Relaxed structures: amorphous Si90Mg10 oxynitride with 15% N

A learned potential made each cell by melting and quenching, and DFT then relaxed it at 0 K.

A cell of the glass, with its volume free (Mg4N10O55Si33), relaxed in r2SCAN+rVV10:
102
Lattice="11.2176 0 0 0 11.2176 0 0 0 11.2176" pbc="T T T"
N 6.618 0.665 0.217
Si 2.187 5.513 0.257
O 0.934 4.473 0.385
Si 9.902 9.852 0.495
O 5.556 4.293 0.682
O 3.972 7.868 0.74
Si 2.491 8.576 0.84
Si 0.715 2.947 0.867
O 1.541 7.021 0.934
Si 11.054 7.157 0.922
O 3.956 0.478 1.048
O 8.975 4.095 0.99
O 6.341 8.72 1.171
O 1.989 2.164 1.33
O 10.734 8.658 1.328
O 3.21 5.054 1.405
O 9.134 10.767 1.478
Si 4.523 4.252 1.906
O 10.484 6.073 1.946
Mg 7.508 0.249 1.955
Si 3.244 1.498 2.093
O 10.97 3.275 2.224
Si 9.881 4.612 2.215
O 2.289 9.277 2.308
O 4.254 2.732 2.353
Si 5.868 8.901 2.718
O 4.648 9.907 2.927
O 5.138 4.962 3.188
O 7.107 9.75 3.322
O 5.693 7.505 3.412
Si 3.116 10.181 3.447
N 2.758 0.651 3.489
N 9.679 4.449 3.888
O 7.519 0.842 4.044
Si 10.852 3.036 4.01
Si 5.622 6.108 4.183
O 9.793 1.859 4.331
N 1.121 2.821 4.54
O 7.16 5.755 4.569
Si 7.612 10.503 4.651
Si 2.191 1.617 4.936
O 9.134 10.061 4.894
Si 8.38 4.775 5.001
O 3.055 9.704 4.987
Si 8.363 1.862 5.063
O 7.69 3.313 5.182
O 4.498 6.339 5.317
O 3.57 2.385 5.453
O 6.838 10.507 6.069
O 8.313 7.952 6.186
O 10.887 8.53 6.195
Si 9.464 9.147 6.221
N 1.774 0.527 6.275
O 8.928 5.38 6.412
O 8.444 1.239 6.533
Si 2.921 10.406 6.499
Si 3.68 6.11 6.691
O 2.091 6.253 6.95
Si 3.712 2.911 6.982
O 3.908 4.545 7.079
Si 8.384 6.705 7.2
Mg 1.074 7.915 7.224
Si 7.77 11.171 7.304
O 2.418 9.184 7.445
N 4.257 10.895 7.419
O 5.121 2.331 7.55
O 8.977 10.088 7.525
Si 1.4 1.289 7.823
O 6.941 6.405 7.829
O 4.426 7.013 7.837
N 2.342 2.682 7.972
Si 5.125 0.836 8.199
O 11.064 1.755 8.252
Mg 2.176 4.68 8.372
O 9.382 7.099 8.421
N 6.808 0.504 8.587
Si 5.642 6.514 8.762
O 1.553 0.016 8.932
O 0.086 8.811 9.009
Mg 3.472 9.802 9.005
O 5.291 5.047 9.378
Si 10.298 2.125 9.611
O 9.806 3.717 9.629
Si 10.011 7.969 9.604
O 4.493 1.048 9.74
O 9.025 1.166 9.896
Si 0.908 10.044 9.857
Si 7.39 1.304 10.049
O 2.539 5.69 9.967
O 5.812 7.563 9.989
N 7.248 3.031 10.169
Si 6.26 4.382 10.466
O 7.611 5.402 10.51
O 9.111 8.957 10.531
O 4.896 9.908 10.537
Si 8.565 4.077 10.603
O 10.608 6.821 10.628
N 2.182 9.307 10.626
O 11.028 10.658 10.859
O 11.214 2.102 10.956
Si 5.036 0.294 11.069
Si 5.287 8.468 11.192

A cell of the glass, with its volume free (Mg4N10O55Si33), relaxed in r2SCAN+rVV10:
102
Lattice="10.9442 0 0 0 10.9442 0 0 0 10.9442" pbc="T T T"
Si 7.711 0.3 0.197
O 0.115 4.496 0.3
Si 9.505 5.123 0.424
O 7.891 1.886 0.503
O 4.534 6.11 0.598
Si 10.704 7.901 0.566
O 9.597 6.733 0.818
O 6.836 7.282 0.772
O 2.534 3.419 1.01
O 1.164 7.323 1.163
O 10.331 9.356 1.253
Si 3.671 2.312 1.442
Si 1.037 3.889 1.472
N 7.698 10.336 1.571
Si 5.542 6.832 1.698
O 8.869 4.437 1.79
O 0.344 2.502 1.974
O 4.929 3.118 2.078
Si 9.214 10.105 2.208
Mg 8.168 2.615 2.27
O 3.164 1.269 2.522
O 1.176 5.025 2.621
Si 1.305 6.652 2.635
O 6.036 5.553 2.661
N 5.155 8.133 2.657
O 9.577 0.757 2.802
O 2.847 9.611 2.858
Mg 6.694 9.438 3.134
Si 5.565 4.05 3.248
O 2.752 6.984 3.242
Si 10.934 1.59 3.256
Mg 8.033 5.353 3.351
Si 3.68 8.314 3.423
O 8.912 8.993 3.382
Si 2.566 0.118 3.466
O 0.094 7.304 3.456
O 0.98 0.386 3.578
O 7.048 3.522 3.618
Si 9.783 7.909 4.274
O 10.81 2.701 4.435
O 4.47 4.217 4.438
O 6.692 10.485 4.732
N 8.775 6.657 4.783
O 3.161 0.319 4.916
O 3.783 8.611 5.019
O 10.512 8.907 5.358
O 4.719 6.361 5.781
Si 10.486 3.403 5.877
Si 4.244 4.847 5.931
O 8.932 2.974 6.023
O 10.441 5.004 6.096
Si 4.63 7.897 6.192
Si 6.328 10.1 6.214
Si 3.7 0.741 6.344
O 4.338 2.21 6.299
Si 9.212 6.139 6.339
O 6.13 8.464 6.281
O 6.748 1.694 6.569
O 2.743 4.83 6.613
O 4.875 10.664 6.795
O 0.547 2.742 6.961
Si 10.602 8.736 6.951
O 5.251 4.248 7.055
Si 8.05 2.403 7.216
Si 5.612 2.67 7.309
O 8.059 5.52 7.283
O 9.723 7.406 7.256
O 2.414 0.843 7.362
O 7.401 10.29 7.47
O 3.903 8.148 7.604
O 1.11 8.373 7.565
O 10.182 10.159 7.623
Si 1.462 1.963 8.046
O 9.146 1.672 8.187
Si 2.426 4.909 8.225
N 7.116 3.302 8.341
O 1.189 5.911 8.581
Si 10.003 0.358 8.74
O 4.841 1.815 8.685
Si 7.577 4.964 8.745
N 2.416 3.226 8.826
Si 1.195 7.518 8.95
O 3.627 5.665 9.008
Si 7.55 9.991 9.036
O 0.478 1.115 9.074
Si 3.848 8.668 9.118
O 3.829 10.285 9.299
N 6.316 5.954 9.406
O 7.65 8.403 9.361
Si 3.814 2.75 9.701
O 2.508 8.041 9.738
Si 4.834 0.466 9.839
Mg 8.435 2.77 9.863
N 8.763 4.73 9.927
O 10.907 7.991 9.901
N 8.884 10.744 9.885
O 5.133 8.22 9.973
N 6.405 10.877 10.039
Si 4.823 5.461 10.065
Si 6.576 7.48 10.114
O 4.825 3.861 10.243
N 3.958 1.516 10.892

A cell of the glass, with its volume free (Mg4N10O57Si34), relaxed in r2SCAN+rVV10:
105
Lattice="11.4102 0 0 0 11.4102 0 0 0 11.4102" pbc="T T T"
O 6.015 6.017 0.027
Si 10.768 0.35 0.104
O 11.076 7.923 0.096
O 1.902 9.211 0.353
O 11.095 1.815 0.726
O 3.575 5.385 0.828
N 1.065 4.21 0.989
Si 5.85 11.212 0.976
Si 0.934 8.125 1.141
O 8.238 2.118 1.216
Si 4.885 6.251 1.178
O 4.577 7.841 1.234
O 10.346 10.813 1.347
O 7.91 4.694 1.388
O 6.356 9.803 1.633
Si 2.192 5.291 1.723
Si 0.106 3.03 1.757
N 1.539 6.817 1.949
O 5.448 0.759 2.217
Si 8.484 3.39 2.205
Si 5.114 8.929 2.292
O 0.175 8.819 2.517
N 10.126 3.729 2.577
O 5.543 5.825 2.607
O 3.968 10.038 2.65
Si 11.164 10.388 2.66
O 1.125 11.211 2.779
O 0.95 2.394 2.994
O 2.697 4.668 3.165
Si 4.399 0.077 3.268
O 3.219 1.124 3.466
Si 1.618 1.079 3.624
O 7.775 3.053 3.647
Mg 0.349 7.044 3.56
O 9.806 6.403 3.738
O 5.569 8.18 3.655
Si 10.342 4.802 3.913
Si 5.87 6.613 3.994
O 10.324 10.657 3.989
O 8.709 8.632 4.347
N 0.414 5.173 4.531
Si 2.013 4.678 4.624
O 5.117 11.103 4.647
N 7.348 6.357 4.814
Si 8.835 7.113 4.963
Si 9.295 9.97 5.01
O 1.258 0.93 5.191
Si 8.086 3.348 5.225
O 9.407 4.333 5.196
O 5.06 5.926 5.246
O 8.138 11.065 5.308
O 2.286 3.322 5.501
O 2.642 5.871 5.579
O 6.784 3.954 5.926
Si 6.427 5.557 6.097
Si 5.286 10.995 6.216
Si 1.507 2.107 6.306
N 8.696 2.1 6.267
O 10.014 9.596 6.396
Si 7.822 0.699 6.488
N 9.521 7.056 6.541
O 6.22 0.879 6.634
O 0.033 2.813 6.555
O 6.221 9.719 6.677
Mg 10.768 5.357 6.76
O 3.902 10.894 7.003
Si 2.427 5.58 7.143
Si 10.028 2.561 7.318
O 0.986 5.96 7.581
O 6.621 6.025 7.576
Si 9.732 8.477 7.644
N 2.334 1.609 7.662
O 3.498 4.818 7.967
O 8.121 11.199 7.979
O 10.288 1.15 8.134
N 9.674 4.036 8.083
Si 7.048 9.766 8.056
Si 3.179 0.306 8.223
O 8.065 8.55 8.196
Mg 8.313 6.319 8.332
O 10.201 9.795 8.721
Mg 2.965 3.182 8.811
O 10.183 7.338 8.935
Si 9.672 11.281 8.878
O 4.465 0.938 9.137
O 6.044 10.139 9.238
O 2.619 10.583 9.265
O 1.053 8.576 9.43
Si 9.245 3.907 9.682
O 1.457 3.461 9.826
O 8.435 2.512 9.975
Si 0.038 7.417 9.984
O 8.137 5.131 10.109
Si 5.377 11.381 10.067
O 0.757 6.003 10.273
Si 1.564 9.879 10.285
O 9.526 0.234 10.451
Si 0.633 4.437 10.727
O 0.588 11.136 10.666
O 10.424 4.106 10.757
N 6.617 0.645 11.077
Si 7.434 2.108 11.197
O 6.398 3.389 11.176
Si 7.101 4.85 11.387
O 4.595 10.788 11.372
